Relaxed surfaces of Fe2MgPdO6 (R3)

Miller indices refer to the conventional cell with roughly a = 5.1 Å, c = 13.8 Å. A slab's termination, or an adsorbate's site, needn't be the most stable one. Unless it was free, the lattice is the bulk crystal's, which may come from another functional.

A (0001) slab (6 Fe, 3 Mg, 18 O and 3 Pd atoms), relaxed in r2SCAN+U with the first 10 atoms held:
30
Lattice="5.095 0 0 -2.5475 4.4124 0 0 0 27.4536" pbc="T T F"
Fe 0 2.942 11.764
O 1.567 0.006 12.562
O 4.306 1.354 12.562
O 1.769 3.052 12.562
Pd 2.547 1.471 13.562
Fe 0 0 13.935
O 3.356 0.178 14.842
O 1.024 1.417 14.842
O 3.263 2.817 14.842
Mg 0 2.942 15.69
Fe 0 0 7.829
O 1.815 0.052 7.917
O 4.143 1.546 7.917
O 1.685 2.815 7.917
Pd 0 2.942 8.963
Fe 2.547 1.471 9.21
O 0.807 1.591 10.169
O -1.573 2.918 10.169
O 0.766 4.316 10.169
Mg 0 0 11.168
Fe 2.547 1.471 16.415
O -0.792 1.556 17.169
O 1.596 2.948 17.169
O -0.804 4.32 17.169
Pd 0 0 18.265
Fe 0 2.942 18.522
O 0.68 1.409 19.448
O -1.667 3.119 19.448
O 0.987 4.297 19.448
Mg 2.547 1.471 19.746

A (01-12) slab (6 Fe, 3 Mg, 18 O and 3 Pd atoms), relaxed in r2SCAN+U with the first 10 atoms held:
30
Lattice="5.095 0 0 0 5.4636 0 0 0 24.0491" pbc="T T F"
O 3.263 1.237 10.878
O 4.306 3.992 10.883
Mg 0 2.018 11.23
Pd 2.547 4.897 11.324
O 1.567 3.266 12.02
O 1.024 0.483 12.058
Fe 2.547 1.798 12.834
Fe 0 4.419 12.764
O 3.356 5.28 13.102
O 4.316 2.53 13.171
O 0.777 3.566 7.241
O 1.756 0.854 7.258
Mg 2.497 4.426 7.602
Pd 0.095 1.803 7.667
O 4.118 0.157 8.24
O 3.597 2.886 8.301
Fe 2.615 1.339 8.977
Fe 0.002 4.19 9.058
O 0.831 2.195 9.403
O 1.767 4.912 9.502
O 1.747 1.637 14.583
O 0.737 4.328 14.598
Mg 2.624 5.078 14.963
Pd 5.078 2.529 15.09
O 4.125 0.9 15.852
O 3.571 3.548 15.903
Fe 2.416 1.971 16.4
Fe 0.195 4.875 16.438
O 0.834 2.998 16.843
O 1.757 0.258 16.861

A (10-14) slab (8 Fe, 4 Mg, 24 O and 4 Pd atoms), relaxed in r2SCAN+U with the first 18 atoms held:
40
Lattice="5.095 0 0 0 7.4706 0 0 0 25.1433" pbc="T T F"
O 0.809 3.13 10.643
O 4.316 6.932 10.667
Pd 0 1.323 10.854
Mg 0 4.951 10.992
Fe 2.547 6.527 11.364
Fe 2.547 2.711 11.467
O 1.759 0.799 11.713
O 3.263 4.527 11.736
O 4.115 1.861 12.545
O 1.024 5.629 12.599
O 1.769 2.936 13.386
O 3.356 6.605 13.362
Pd 2.547 4.798 13.574
Mg 2.547 0.955 13.711
Fe 0 2.531 14.083
Fe 0 6.186 14.187
O 4.306 4.273 14.433
O 0.715 0.531 14.455
O 0.982 6.07 7.262
O 1.865 3.3 7.924
O 3.41 7.101 7.949
Pd 2.558 5.275 8.055
Mg 2.528 1.341 8.396
Fe 5.094 6.615 8.692
Fe 0.232 3.117 8.761
O 4.332 4.721 8.934
O 0.645 1.068 8.951
O 3.581 2.156 9.869
O 1.526 5.912 9.88
O 3.581 1.708 15.306
O 1.519 5.333 15.25
O 0.831 2.622 16.219
O 4.344 6.389 16.183
Pd 5.092 0.823 16.328
Mg 4.879 4.335 16.386
Fe 2.558 6.003 16.715
Fe 2.654 2.237 16.965
O 1.719 0.201 17.141
O 3.052 4.175 17.218
O 4.07 1.44 17.873

A (01-15) slab (10 Fe, 5 Mg, 30 O and 5 Pd atoms, net moment 1.7 μB), relaxed in r2SCAN+U with the first 20 atoms held:
50
Lattice="5.095 0 0 2.5475 8.6763 0 0 0 26.2424" pbc="T T F"
O 1.769 0.602 10.942
Mg 2.547 5.908 11.31
Fe 2.547 2.483 11.383
O 3.571 4.166 11.401
O 6.854 7.839 11.843
O 5.903 3.116 12.058
O 4.115 6.696 12.559
Pd 5.095 8.469 12.629
Fe 5.095 5.021 12.665
O 3.263 1.613 12.999
O 1.769 5.539 13.283
O 1.024 0.426 13.742
Mg 5.095 2.168 13.651
Fe 2.547 7.42 13.725
O 4.306 4.1 14.184
O 5.903 8.053 14.399
O 1.567 2.956 14.9
Fe 2.547 1.281 15.007
Pd 2.547 4.729 14.97
O 3.263 6.549 15.341
O 4.197 6.839 7.011
O 6.71 5.602 7.598
Pd 2.592 7.384 7.811
O 0.706 0.428 8.457
O 4.36 4.195 8.536
Fe 5.133 6.18 8.636
Fe 2.551 4.588 8.824
O 6.065 7.93 8.939
Mg 2.487 0.962 9.023
O 1.78 2.922 9.455
O 3.364 6.433 9.609
Fe 5.039 0.109 10.227
O 4.061 1.769 10.209
Pd 5.105 3.509 10.249
O 5.984 5.269 10.383
O 4.174 1.872 15.824
Mg 5.159 7.118 16.017
Fe 5.098 3.692 16.122
O 6.136 5.364 16.113
O 1.8 0.506 16.591
O 3.309 4.323 16.795
Fe 2.706 6.28 17.241
O 6.697 7.819 17.383
Pd 5.086 0.973 17.524
Mg 2.589 2.634 17.567
O 5.769 2.838 17.683
O 4.348 6.735 17.892
Fe 4.995 8.443 18.413
O 3.517 1.338 18.631
O 0.912 0.422 19.134
